Relaxed point defects in Pb4Zr3TiO12 (I4mm)

Each is one defect in a periodic cell, named by the atoms that it adds and removes. Nearby atoms may have rearranged, and its site needn't be the most stable one. Unless it was free, the lattice is the bulk crystal's, which may come from another functional.

One Ti vacancy (O48Pb16Ti3Zr12, charge -4), loosely relaxed in r2SCAN:
79
Lattice="-8.1478 8.1478 0 8.1478 8.1478 0 0 8.1478 -8.5596" pbc="T T T"
Pb 1.907 10.04 -8.452
Pb -1.891 14.624 -8.512
Pb -1.954 10.016 -8.357
Pb -1.965 22.203 -8.384
Pb 1.905 22.312 -8.435
O -0.088 8.416 -8.11
O 0.028 11.983 -8.133
O -4.08 16.324 -8.105
O 4.321 16.356 -8.101
O 0.023 20.456 -8.093
O -4.132 12.164 -8.027
O 4.044 12.208 -8.027
O -0.096 16.312 -7.916
Ti -4.14 12.218 -6.244
Ti 4.109 12.212 -6.247
O -0.033 6.135 -6.061
Zr -0.006 8.152 -6.081
Zr 0.004 12.23 -6.145
Zr 4.105 16.214 -6.1
Zr -4.072 16.265 -6.128
Zr 0.01 20.422 -6.068
O 6.006 12.116 -5.963
O 3.965 14.153 -5.96
O 2.047 8.239 -5.893
O -6.025 12.134 -5.899
O -3.977 14.154 -5.947
O -0.041 14.245 -5.942
Zr 0.004 16.28 -5.868
O 2.066 16.474 -5.906
O -4.024 10.26 -5.775
O 4.018 10.252 -5.782
O -2.108 12.16 -5.849
O 2.093 12.168 -5.826
O -2.046 8.28 -5.698
O -0.012 10.218 -5.685
O -2.065 16.4 -5.703
O -0.045 18.364 -5.676
Pb -5.96 10.267 -4.318
Pb -2.109 10.344 -4.274
Pb 2.105 10.261 -4.26
Pb 6.016 10.385 -4.313
Pb -2.331 14.027 -4.229
Pb 2.35 13.985 -4.172
O 0.139 7.961 -3.934
O -0.042 12.306 -3.859
O -0.067 4.177 -3.847
O -4.206 8.048 -3.829
O 3.958 8.01 -3.811
O 3.946 12.245 -3.758
O -3.945 12.256 -3.755
Pb 1.885 6.585 -3.658
O 0.103 16.203 -3.675
Pb -1.604 6.681 -3.462
Zr -0.016 3.945 -1.864
Zr 0.004 12.28 -1.87
Ti 0.01 16.288 -1.885
Zr -4.21 8.131 -1.821
Zr 4.225 8.14 -1.805
Zr -4.097 12.21 -1.762
O 6.261 8.535 -1.673
O -7.736 10.076 -1.709
Zr 4.105 12.184 -1.748
O -2.038 3.646 -1.616
O 2.028 4.414 -1.582
O 4.502 6.106 -1.569
O -2.147 8.19 -1.607
O 3.721 10.149 -1.627
O -4.409 10.176 -1.635
O 2.023 12.588 -1.603
O -0.24 5.977 -1.495
O -3.898 6.082 -1.49
O 2.192 7.799 -1.506
O 0.167 10.302 -1.545
O -2.028 12.078 -1.469
O -6.23 7.881 -1.422
O -0.236 14.39 -1.42
Pb 1.823 9.759 -0.117
Pb -1.646 9.925 -0.138
Pb 1.642 6.219 0.001

One Ti vacancy (O48Pb16Ti3Zr12, charge -2), loosely relaxed in r2SCAN:
79
Lattice="-8.1478 8.1478 0 8.1478 8.1478 0 0 8.1478 -8.5596" pbc="T T T"
Pb 1.931 14.587 -8.485
Pb 2.058 10.267 -8.383
Pb -1.875 10.144 -8.345
Pb -6.099 14.411 -8.305
Pb 6.366 14.471 -8.301
O -0.348 8.306 -8.09
O 0.04 11.903 -8.133
O 4.009 12.154 -8.051
O 4.505 16.219 -8.096
O -4.051 16.265 -8.122
O -4.171 12.261 -8.012
O 0.202 19.855 -8.024
O -0.057 16.62 -7.884
O 8.095 14.208 -6.409
Ti 4.132 12.258 -6.262
Ti -4.115 12.248 -6.219
Zr 0.045 12.257 -6.149
Zr -4.036 16.268 -6.123
Zr 4.131 16.27 -6.121
O 2.06 8.082 -6.018
Zr 0.023 8.161 -6.021
O 6.03 12.083 -5.954
O -0.003 14.287 -6.05
O 2.096 16.47 -5.989
Zr 0.016 20.382 -5.988
O 2.122 12.143 -5.878
O -2.077 12.198 -5.862
O -3.977 14.174 -5.884
O 4.018 14.15 -5.935
O 4.028 10.24 -5.824
O -3.993 10.264 -5.811
O -6.001 12.185 -5.805
Zr 0.05 16.33 -5.802
O -0.014 10.204 -5.685
O -2.031 16.403 -5.651
O -2.04 8.191 -5.569
O 0.031 18.368 -5.423
Pb -5.89 10.306 -4.264
Pb 5.943 10.359 -4.255
Pb -2.2 14.058 -4.258
Pb -2.078 10.358 -4.241
Pb 2.213 10.368 -4.236
Pb 2.408 14.1 -4.147
O 0.176 7.655 -4.022
Pb 2.034 6.357 -3.899
O -0.031 12.416 -3.877
O -0.03 4.369 -3.844
O -4.299 8.023 -3.841
O 3.879 8.129 -3.792
O -3.94 12.232 -3.781
Pb -1.705 6.519 -3.659
O 3.908 12.152 -3.717
O 0.222 16.097 -3.648
Zr -0.062 12.342 -1.921
Ti -0.005 16.302 -1.869
Zr -0.004 4.002 -1.847
Zr -4.234 8.114 -1.834
Zr 4.253 8.173 -1.787
Zr -4.086 12.279 -1.799
O -1.912 15.855 -1.776
O -2.229 7.802 -1.665
O 7.778 10.047 -1.739
O -0.446 10.287 -1.728
Zr 4.071 12.18 -1.676
O 3.512 14.194 -1.66
O 2.014 3.657 -1.641
O 3.578 6.141 -1.635
O -3.917 10.164 -1.613
O 4.573 10.169 -1.621
O 1.973 11.658 -1.573
O -2.055 12.526 -1.559
O -2.058 4.447 -1.537
O 0.252 5.98 -1.371
O -6.288 8.351 -1.32
O 0.242 14.288 -1.287
O 2.235 8.433 -1.171
Pb 1.141 9.963 -0.345
Pb -2.09 10.008 -0.077
Pb -1.634 6.363 -0.035

One Ti vacancy (O48Pb16Ti3Zr12, charge -3, atomic moments summing to 0.8 μB), loosely relaxed in r2SCAN:
79
Lattice="-8.1478 8.1478 0 8.1478 8.1478 0 0 8.1478 -8.5596" pbc="T T T"
Pb 1.93 14.609 -8.549
Pb -1.897 10.147 -8.387
Pb 2.073 10.282 -8.381
Pb 6.386 14.454 -8.36
Pb -6.099 14.358 -8.345
O -0.332 8.296 -8.08
O 0.047 11.923 -8.126
O -4.11 16.23 -8.11
O 4.459 16.234 -8.101
O 0.11 20.11 -8.076
O 3.97 12.147 -8.03
O -4.163 12.263 -8.025
O -0.111 16.477 -7.893
O -0.047 6.096 -6.277
Ti -4.124 12.25 -6.236
Ti 4.114 12.249 -6.245
Zr 0.039 12.25 -6.136
Zr -4.049 16.26 -6.116
Zr 4.128 16.263 -6.123
Zr 0.005 8.172 -6.03
O -0.005 14.266 -5.97
O 2.087 16.442 -5.955
Zr -0.013 20.401 -6.049
O 2.05 8.087 -5.937
O 6.011 12.089 -5.95
O -2.088 12.18 -5.865
O -3.985 14.158 -5.881
O 3.995 14.152 -5.931
O 4.014 10.231 -5.818
O -4.004 10.256 -5.816
O 2.111 12.141 -5.843
O -6.01 12.165 -5.842
Zr 0.023 16.316 -5.838
O 0.005 10.21 -5.679
O -2.046 8.193 -5.57
O -2.05 16.381 -5.645
O 0.02 18.367 -5.532
Pb -5.929 10.32 -4.298
Pb 5.939 10.38 -4.273
Pb -2.106 10.378 -4.24
Pb 2.162 10.357 -4.217
Pb -2.213 14.041 -4.228
Pb 2.388 14.114 -4.153
O 0.157 7.739 -3.98
O -0.038 4.303 -3.851
Pb 1.975 6.411 -3.889
O -0.064 12.353 -3.861
O -4.289 8.025 -3.829
O 3.893 8.097 -3.806
O -3.926 12.196 -3.772
O 3.961 12.164 -3.758
O 0.199 16.135 -3.654
Pb -1.684 6.56 -3.629
Zr -0.002 3.984 -1.866
Zr -0.026 12.3 -1.877
Ti -0.004 16.298 -1.88
Zr -4.239 8.131 -1.822
Zr 4.222 8.161 -1.808
Zr -4.071 12.247 -1.782
O 7.755 10.045 -1.718
Zr 4.081 12.2 -1.725
O 3.544 14.215 -1.658
O -1.917 15.853 -1.748
O 2.018 3.641 -1.642
O 3.639 6.109 -1.622
O -2.213 7.844 -1.623
O -3.897 10.156 -1.59
O 4.534 10.168 -1.628
O -0.293 10.273 -1.621
O 2.013 11.795 -1.623
O -2.048 12.526 -1.564
O -2.042 4.407 -1.545
O 0.236 5.976 -1.425
O -6.286 8.381 -1.355
O 2.204 8.357 -1.321
O 0.241 14.318 -1.322
Pb 1.385 10.008 -0.162
Pb -1.944 9.914 -0.107
Pb -1.592 6.377 -0.012

One Ti vacancy (O48Pb16Ti3Zr12, atomic moments summing to 1.7 μB), loosely relaxed in r2SCAN:
79
Lattice="-8.1478 8.1478 0 8.1478 8.1478 0 0 8.1478 -8.5596" pbc="T T T"
Pb 1.943 14.105 -8.483
Pb -6.067 14.377 -8.53
Pb -6.064 18.212 -8.523
Pb 1.945 18.486 -8.487
Pb -1.722 10.262 -8.404
Pb -1.728 22.334 -8.402
O 3.894 16.289 -8.175
O -0.088 8.151 -8.077
O -4.178 16.298 -8.088
O -0.133 11.965 -8.023
O -4.013 12.123 -7.999
O 4.131 12.316 -7.994
O -0.14 20.617 -8.026
O -0.131 16.302 -7.935
Zr 0.041 8.148 -6.161
Ti -4.031 12.228 -6.222
Ti 4.114 12.213 -6.215
Zr 4.058 16.296 -6.177
Zr -4.075 16.289 -6.127
Zr 0.061 12.165 -6.037
Zr 0.049 20.422 -6.036
O -6.018 12.182 -5.925
O 2.131 12.274 -5.922
Zr 0.021 16.291 -5.943
O 2.024 8.156 -5.784
O -4.046 10.25 -5.803
O 4.083 10.278 -5.82
O -4.064 14.169 -5.82
O -0.114 14.221 -5.821
O 4.106 14.193 -5.797
O 2.057 16.287 -5.786
O -0.096 18.368 -5.805
O -0.15 6.162 -5.661
O -0.158 10.133 -5.656
O -2.135 12.191 -5.717
O 6.022 12.249 -5.714
O -2.072 16.306 -5.653
O -2.049 8.144 -5.647
Pb -2.147 10.211 -4.259
Pb 6.135 10.284 -4.271
Pb -2.001 14.138 -4.265
Pb 6.002 14.238 -4.258
Pb -5.923 10.295 -4.223
Pb 2.247 14.151 -4.219
Pb 2.413 10.271 -4.098
Pb -5.759 14.134 -4.114
O -4.16 8.142 -3.865
O 0.105 3.989 -3.831
O 3.886 8.178 -3.753
O 0.052 12.33 -3.835
O 3.901 12.183 -3.739
O -4.257 12.259 -3.735
O 0.056 16.291 -3.694
O -0.079 8.14 -3.366
O 0.903 8.15 -2.622
Zr 0.023 3.99 -1.854
Zr -4.066 8.148 -1.874
Zr 0.02 12.31 -1.856
Ti 0.058 16.295 -1.91
Zr 4.257 8.146 -1.751
Zr -4.058 12.233 -1.736
Zr 4.093 12.21 -1.738
O -2.048 3.746 -1.63
O -4.172 6.086 -1.587
O 3.572 6.199 -1.647
O 6.197 8.147 -1.638
O 3.574 10.1 -1.629
O -4.181 10.208 -1.594
O -2.053 12.544 -1.626
O 0.054 1.89 -1.479
O -6.187 8.14 -1.498
O -2.092 8.148 -1.538
O 0.044 14.402 -1.469
O 0.097 5.936 -1.395
O 0.101 10.361 -1.399
O 2.024 3.953 -1.31
O 2.024 12.351 -1.32
Pb -1.632 6.457 -0.051
Pb -1.631 9.847 -0.05

One Ti vacancy (O48Pb16Ti3Zr12, charge +2), loosely relaxed in r2SCAN:
79
Lattice="-8.1478 8.1478 0 8.1478 8.1478 0 0 8.1478 -8.5596" pbc="T T T"
Pb 2.05 18.124 -8.551
Pb -1.892 14.788 -8.493
Pb -6.178 18.19 -8.504
Pb -5.932 14.358 -8.419
Pb 6.089 14.102 -8.337
O -0.118 8.336 -8.198
O 0.088 12.181 -8.156
Pb 1.998 14.008 -8.201
O 4.111 16.328 -8.156
O -0.283 20.037 -8.067
O -4.141 12.157 -8.039
O 4.128 12.213 -7.984
O -4.313 16.292 -8.047
O -0.362 16.717 -7.845
Zr -0.054 8.142 -6.273
Ti -4.101 12.201 -6.256
Ti 4.078 12.148 -6.182
Zr -0.045 12.232 -6.144
O -0.045 14.283 -6.065
Zr -4.161 16.305 -6.053
Zr 4.06 16.286 -6.136
Zr -0.016 20.335 -6.042
O -0.072 6.119 -5.934
O -6.065 12.186 -5.904
O -2.135 12.19 -5.862
O 2.11 12.239 -5.882
O -4.107 14.165 -5.903
O 4.1 14.193 -5.891
O 2.017 16.419 -5.913
O -4.047 10.267 -5.826
Zr -0.045 16.323 -5.843
O -2.031 8.204 -5.69
O 1.917 8.187 -5.666
O 4.017 10.261 -5.745
O 5.994 12.226 -5.72
O -0.044 10.167 -5.645
O -2.149 16.309 -5.604
O -0.085 18.376 -5.465
Pb -2.153 10.264 -4.312
Pb -2.254 14.137 -4.259
Pb -5.978 10.219 -4.227
Pb 2.033 10.221 -4.207
Pb 5.992 10.217 -4.156
Pb -6.007 14.062 -4.221
Pb 2.22 14.077 -4.232
Pb 5.941 14.085 -4.241
O -4.196 8.122 -3.864
O 0.043 12.437 -3.921
O 0.049 4.295 -3.815
O 3.91 8.016 -3.773
O -4.114 12.31 -3.788
O 4.019 12.413 -3.764
O 0.021 16.164 -3.674
O 0.786 7.352 -2.057
Zr 0.096 12.415 -1.964
Zr -4.204 8.18 -1.88
Ti -0.034 16.246 -1.88
Zr 0.064 4.007 -1.845
Zr 4.184 8.086 -1.814
Zr -4.066 12.18 -1.804
Zr 4.109 12.258 -1.763
O 0.271 1.993 -1.693
O 6.171 8.533 -1.721
O -4.555 10.191 -1.666
O 0.455 10.359 -1.733
O -1.99 3.907 -1.607
O 3.775 10.178 -1.62
O -1.993 11.778 -1.595
O 2.052 12.691 -1.581
O 2.087 4.43 -1.525
O 4.552 6.065 -1.537
O -6.264 7.899 -1.509
O -0.375 14.365 -1.455
O -3.872 6.175 -1.424
O -2.203 8.485 -1.424
O 0.087 6.297 -1.329
O 1.966 7.718 -1.282
Pb -1.233 10.064 -0.466
Pb -1.967 2.016 0

One Ti vacancy (O48Pb16Ti3Zr12, charge +4), loosely relaxed in r2SCAN:
79
Lattice="-8.1478 8.1478 0 8.1478 8.1478 0 0 8.1478 -8.5596" pbc="T T T"
Pb -5.905 14.353 -8.451
Pb -1.925 14.825 -8.523
Pb -6.162 18.268 -8.548
Pb 6.136 14.199 -8.25
O -0.192 8.351 -8.199
O -0.131 12.181 -8.176
O 4.094 16.402 -8.172
O -4.015 12.076 -8.113
Pb 2.054 14.133 -8.109
O -0.341 20.037 -8.089
O -4.159 16.252 -8.006
O 4.285 12.096 -7.927
O -0.582 16.76 -7.763
Zr -0.064 8.142 -6.282
Ti -4.034 12.164 -6.343
Zr -0.046 12.259 -6.161
Ti 4.079 12.114 -6.134
Zr 4.014 16.348 -6.143
Zr -0.031 20.354 -6.112
O -0.344 6.1 -6.004
O -6.058 12.34 -6.002
O 2.109 12.293 -6.043
O -0.092 14.303 -6.038
Zr -4.156 16.32 -6.039
O 1.976 16.353 -5.991
O -4.043 14.101 -5.903
O 4.156 14.214 -5.945
O -4.12 10.307 -5.778
O -2.134 12.127 -5.805
Zr -0.068 16.371 -5.806
O -2.045 8.261 -5.689
O 0.036 10.136 -5.658
O 3.932 10.2 -5.682
O 1.894 7.73 -5.631
O 6.016 12.161 -5.585
O -2.197 16.261 -5.447
O -0.07 18.442 -5.352
Pb -5.836 14.02 -4.359
Pb -2.105 10.238 -4.31
Pb 2.174 14.154 -4.288
Pb 5.957 14.201 -4.325
Pb -2.25 14.182 -4.226
Pb -5.985 10.327 -4.136
Pb 5.971 10.269 -4.083
Pb 1.931 10.396 -4.062
O -4.245 8.109 -3.907
O 0.222 12.363 -3.919
O 0.578 4.62 -3.752
O 3.838 12.354 -3.833
O 3.735 7.534 -3.709
O 0.078 16.157 -3.681
O -4.423 12.506 -3.639
O 0.992 7.185 -2.19
O -1.96 3.904 -1.884
Zr -4.207 8.179 -1.927
Zr 4.121 12.26 -1.853
Zr 0.087 12.435 -1.949
Ti -0.014 16.258 -1.887
Zr 0.102 4.091 -1.783
Zr 4.178 8.066 -1.761
O 6.166 8.475 -1.804
O 3.739 10.152 -1.767
O 0.425 10.343 -1.761
O 0.254 2.043 -1.727
O -4.524 10.19 -1.687
O -1.993 11.754 -1.713
Zr -4.062 12.21 -1.636
O -3.966 6.153 -1.452
O -6.255 7.944 -1.466
O -2.187 8.437 -1.549
O 2.046 12.543 -1.464
O -0.329 14.379 -1.458
O 0.179 6.308 -1.38
O 4.472 6.062 -1.348
O 1.984 7.738 -1.305
O 2.094 4.259 -1.164
Pb -1.288 10.049 -0.542
Pb 2.081 10.136 -0.083
Pb -1.882 2.041 -0.046

One Ti vacancy (O48Pb16Ti3Zr12, charge -1, atomic moments summing to 0.9 μB), loosely relaxed in r2SCAN:
79
Lattice="-8.1478 8.1478 0 8.1478 8.1478 0 0 8.1478 -8.5596" pbc="T T T"
Pb -1.656 18.11 -8.557
Pb -1.751 10.189 -8.462
Pb -6.042 14.268 -8.471
Pb 1.826 18.054 -8.494
Pb -1.846 22.324 -8.459
Pb -6.009 18.247 -8.409
Pb 2.372 14.106 -8.298
O -0.001 7.945 -8.094
O -4.148 12.15 -8.057
O -0.056 12.196 -8.121
O 3.897 16.331 -8.141
O -4.342 16.377 -8.073
O 0.011 20.834 -8.025
O 3.88 12.202 -7.938
O -0.043 16.34 -7.947
Ti -4.097 12.213 -6.274
Zr -0.007 8.112 -6.18
Zr 0.003 12.215 -6.115
Ti 4.131 12.194 -6.105
Zr -4.081 16.295 -6.091
Zr 4.098 16.289 -6.11
Zr 0.031 20.433 -6.051
O 3.891 14.189 -5.979
Zr 0.004 16.273 -5.967
O -6.034 12.184 -5.851
O -2.138 12.197 -5.874
O 6.006 12.279 -5.875
O -4.094 14.161 -5.897
O -0.068 18.393 -5.904
O -0.049 10.127 -5.755
O -4.038 10.265 -5.806
O 3.978 10.254 -5.777
O 2.048 12.192 -5.763
O -2.077 16.294 -5.771
O 2.052 16.437 -5.772
O -2.015 8.102 -5.701
O -0.001 14.235 -5.744
O 1.985 8.123 -5.62
O 0.005 6.164 -5.404
Pb -6.004 10.236 -4.285
Pb -2.117 10.374 -4.264
Pb -2.172 14.098 -4.274
Pb 2.174 10.27 -4.199
Pb 6.259 10.261 -4.152
Pb 2.251 14.101 -4.193
Pb 2.206 6.14 -4.112
Pb -1.976 6.077 -3.935
O -4.138 8.06 -3.864
O -0.202 12.17 -3.851
O -0.108 3.817 -3.827
O 4.014 7.984 -3.783
O -3.929 12.248 -3.764
O 4.028 12.326 -3.816
O -0.023 16.544 -3.7
O 1.135 8.035 -2.677
O -0.563 5.928 -1.957
Zr -4.141 8.13 -1.869
Zr -0.007 12.327 -1.875
Ti 0.036 16.297 -1.909
Zr 0.018 4.031 -1.815
Zr 4.221 8.182 -1.798
Zr -4.062 12.191 -1.798
Zr 4.069 12.175 -1.78
O 3.56 10.145 -1.721
O 2.006 12.645 -1.657
O -0.396 14.424 -1.721
O 2.013 4.347 -1.555
O -6.249 7.848 -1.605
O 1.902 8.004 -1.578
O 6.173 8.477 -1.592
O -4.503 10.188 -1.637
O 6.059 11.677 -1.633
O -3.87 6.087 -1.549
O -2.19 8.362 -1.488
O 0.192 1.898 -1.367
O 4.113 6.13 -1.427
O -2.07 12.184 -1.393
O 0.111 10.415 -1.336
Pb -1.685 6.527 -0.144

One Ti vacancy (O48Pb16Ti3Zr12, charge +1, atomic moments summing to 0.9 μB), loosely relaxed in r2SCAN:
79
Lattice="-8.1478 8.1478 0 8.1478 8.1478 0 0 8.1478 -8.5596" pbc="T T T"
Pb -1.823 10.234 -8.475
Pb -6.074 14.301 -8.523
Pb 1.78 18.127 -8.516
Pb -6.09 18.172 -8.523
Pb -1.882 22.195 -8.448
Pb 2.327 14.095 -8.255
O -0.132 8.333 -8.165
O 3.919 16.374 -8.161
O -0.085 12.006 -8.111
O -4.096 16.293 -8.064
O -0.08 20.537 -8.07
O -4.046 12.159 -8.029
O 4.052 12.227 -7.95
O -0.091 16.513 -7.929
Ti -4.059 12.197 -6.254
Zr -0.018 8.16 -6.249
Ti 4.108 12.165 -6.153
Zr 4.065 16.319 -6.152
Zr 0.011 12.192 -6.119
Zr -4.1 16.28 -6.069
Zr 0.014 20.414 -6.077
Zr 0.004 16.273 -5.976
O -6.023 12.221 -5.891
O 2.105 12.229 -5.871
O -4.062 14.176 -5.9
O -0.067 14.232 -5.899
O 4.072 14.204 -5.902
O -0.058 6.181 -5.751
O 1.978 8.274 -5.782
O -4.026 10.28 -5.795
O -2.122 12.2 -5.788
O 6.03 12.267 -5.762
O 2.048 16.44 -5.848
O -2.029 8.204 -5.67
O 4.067 10.272 -5.737
O -2.078 16.356 -5.659
O -0.043 18.394 -5.655
O -0.091 10.151 -5.601
Pb -6.037 10.205 -4.271
Pb -2.095 10.229 -4.282
Pb -2.073 14.083 -4.266
Pb 5.934 14.155 -4.255
Pb 2.196 10.181 -4.191
Pb 6.127 10.193 -4.227
Pb -5.896 14.015 -4.238
Pb 2.172 14.038 -4.2
O -4.181 8.084 -3.895
O 0.009 12.374 -3.875
O 0.115 4.199 -3.797
O 3.918 8.093 -3.786
O -4.176 12.368 -3.772
O 3.98 12.362 -3.786
O 0.056 16.266 -3.692
O 0.643 7.329 -2.125
Zr -4.136 8.154 -1.93
Zr 0.028 12.292 -1.889
Ti 0.008 16.263 -1.909
Zr 0.057 3.961 -1.835
Zr 4.222 8.164 -1.805
Zr -4.067 12.212 -1.805
Zr 4.068 12.175 -1.777
O 0.205 1.976 -1.657
O 6.175 8.447 -1.711
O -4.393 10.194 -1.674
O 3.622 10.153 -1.679
O -2.015 3.948 -1.614
O -2.157 8.201 -1.559
O 0.143 10.329 -1.558
O -2.048 12.33 -1.562
O 2.031 12.594 -1.553
O 0.076 6.288 -1.457
O 1.759 7.781 -1.493
O -6.222 8.017 -1.462
O -0.186 14.422 -1.498
O 2.033 4.297 -1.404
O -4 6.112 -1.442
O 4.072 6.147 -1.4
Pb -1.655 9.894 -0.14
Pb -2.103 6.48 -0.02

One Ti vacancy (O48Pb16Ti3Zr12, charge +3, atomic moments summing to 0.9 μB), loosely relaxed in r2SCAN:
79
Lattice="-8.1478 8.1478 0 8.1478 8.1478 0 0 8.1478 -8.5596" pbc="T T T"
Pb 2.085 18.373 -8.555
Pb 1.939 10.052 -8.488
Pb -1.967 10.222 -8.51
Pb -5.933 14.351 -8.412
Pb -2.112 14.825 -8.415
Pb 6.077 14.103 -8.323
O -0.105 8.37 -8.198
O 0.074 12.107 -8.151
O 4.092 16.339 -8.171
Pb 2.103 13.946 -8.11
O -0.282 20.005 -8.07
O -4.089 12.129 -8.041
O 4.1 12.251 -7.973
O -4.16 16.206 -8.023
O -0.393 16.681 -7.863
Zr -0.048 8.145 -6.278
Ti -4.081 12.202 -6.252
Zr 4.052 16.321 -6.156
Ti 4.078 12.145 -6.15
Zr -0.06 12.233 -6.135
O 0.038 14.268 -6.023
Zr -4.163 16.336 -6.007
Zr -0.035 20.344 -6.043
O -0.079 6.119 -5.941
O -6.064 12.185 -5.938
O 2.112 12.23 -5.922
O -4.101 14.152 -5.9
O 4.097 14.209 -5.905
Zr -0.05 16.323 -5.886
O 2.02 16.394 -5.881
O -4.04 10.274 -5.826
O -2.128 12.193 -5.846
O -2.033 8.191 -5.686
O 1.927 8.19 -5.692
O 4.05 10.26 -5.749
O 6.001 12.234 -5.714
O -0.042 10.161 -5.616
O -2.131 16.249 -5.596
O -0.082 18.366 -5.477
Pb -2.151 10.254 -4.301
Pb -5.96 14.019 -4.269
Pb 2.153 14.158 -4.286
Pb 5.918 14.16 -4.272
Pb -6.022 10.232 -4.234
Pb 1.972 10.3 -4.18
Pb -2.273 14.202 -4.221
Pb 6.021 10.248 -4.146
O -4.183 8.11 -3.874
O 0.13 12.391 -3.91
O 0.085 4.249 -3.819
O 3.96 7.93 -3.766
O -4.165 12.331 -3.778
O 3.993 12.388 -3.809
O 0.042 16.145 -3.673
O 0.781 7.323 -2.06
Zr 0.086 12.407 -1.954
Zr -4.215 8.199 -1.907
Ti -0.022 16.237 -1.883
Zr 0.065 3.963 -1.848
Zr 4.234 8.123 -1.798
O 0.443 10.336 -1.752
Zr -4.08 12.187 -1.798
Zr 4.113 12.267 -1.831
O 0.315 1.983 -1.725
O 6.19 8.54 -1.723
O -4.568 10.199 -1.655
O 3.751 10.181 -1.654
O -1.995 3.857 -1.629
O -2.001 11.785 -1.61
O 2.06 4.461 -1.497
O 4.512 6.08 -1.498
O -3.9 6.165 -1.451
O -6.251 7.896 -1.475
O -2.205 8.472 -1.467
O 2.049 12.578 -1.455
O 0.062 6.37 -1.43
O -0.353 14.361 -1.448
O 1.883 7.692 -1.33
Pb -1.233 10.043 -0.491

Ti in place of one Pb atom (O48Pb15Ti5Zr12, charge +2), loosely relaxed in r2SCAN:
80
Lattice="-8.1478 8.1478 0 8.1478 8.1478 0 0 8.1478 -8.5596" pbc="T T T"
Pb -1.885 10.31 -8.511
Pb -5.9 14.273 -8.457
Pb 2.125 14.522 -8.395
Pb -1.686 18.26 -8.373
Pb -1.704 14.462 -8.293
Pb -1.918 22.13 -8.279
O -0.275 12.116 -8.105
O -4.039 12.364 -8.056
O -4.175 15.982 -8.119
O 3.932 16.135 -8.107
O -0.106 16.311 -8.059
O -0.241 20.317 -8.085
O 0.815 9.057 -7.863
O 4.216 12.421 -7.925
Ti -4.038 12.234 -6.269
O -0.259 6.204 -6.109
Zr 0.084 12.219 -6.131
Ti 4.103 12.24 -6.137
Zr -4.07 16.294 -6.147
Zr 4.135 16.34 -6.115
Zr 0.086 20.408 -6.059
Zr 0.153 8.282 -6.036
O -4.253 10.279 -5.991
O -0.355 14.235 -6.008
Zr 0.042 16.311 -6.031
O -1.977 8.375 -5.908
O 3.99 10.264 -5.878
O -6.024 12.343 -5.916
O 2.117 12.39 -5.895
O 2.05 16.074 -5.855
O -2.076 16.416 -5.862
O -2.17 12.068 -5.795
O 6.033 12.198 -5.753
O -4.001 14.145 -5.754
O -0.04 18.361 -5.814
O 4.208 14.227 -5.715
O 2.088 7.97 -5.591
O 0.045 10.26 -5.491
Pb -1.92 6.105 -4.31
Pb 6.046 10.237 -4.309
Pb -2.009 14.087 -4.272
Pb -5.821 10.326 -4.236
Pb -1.977 10.279 -4.201
Pb 2.328 14.202 -4.199
Pb 2.296 10.229 -4.142
Pb -5.775 14.181 -4.093
O 0.068 4.262 -3.855
O -0.04 8.076 -3.75
O 4.091 8.208 -3.784
O -4.107 8.339 -3.823
O 3.948 12.131 -3.821
O -0.095 12.399 -3.825
O -0.154 16.074 -3.82
O -4.297 12.008 -3.606
Ti -0.125 16.117 -2.063
Ti 0.029 8.16 -1.959
Zr -0.012 12.234 -1.854
Zr -0.011 4.184 -1.848
Zr -3.972 8.131 -1.815
Zr 4.155 8.098 -1.798
Zr 4.086 12.209 -1.839
O 0.032 1.89 -1.673
O -2.026 3.885 -1.661
O -4.352 6.109 -1.727
O -6.296 8.232 -1.663
O 3.752 6.034 -1.609
O -1.972 8.134 -1.592
O -0.062 10.106 -1.597
Zr -4.151 12.115 -1.602
O 0.011 6.191 -1.527
O 6.214 8.13 -1.504
O 1.933 8.195 -1.546
O 2.001 12.104 -1.463
O -2.107 12.157 -1.532
O -0.005 14.331 -1.457
O 4.004 10.145 -1.434
O 1.883 3.656 -1.223
O -4.476 10.047 -1.191
Ti -6.479 9.858 -0.729
Pb 2.065 10.112 -0.011
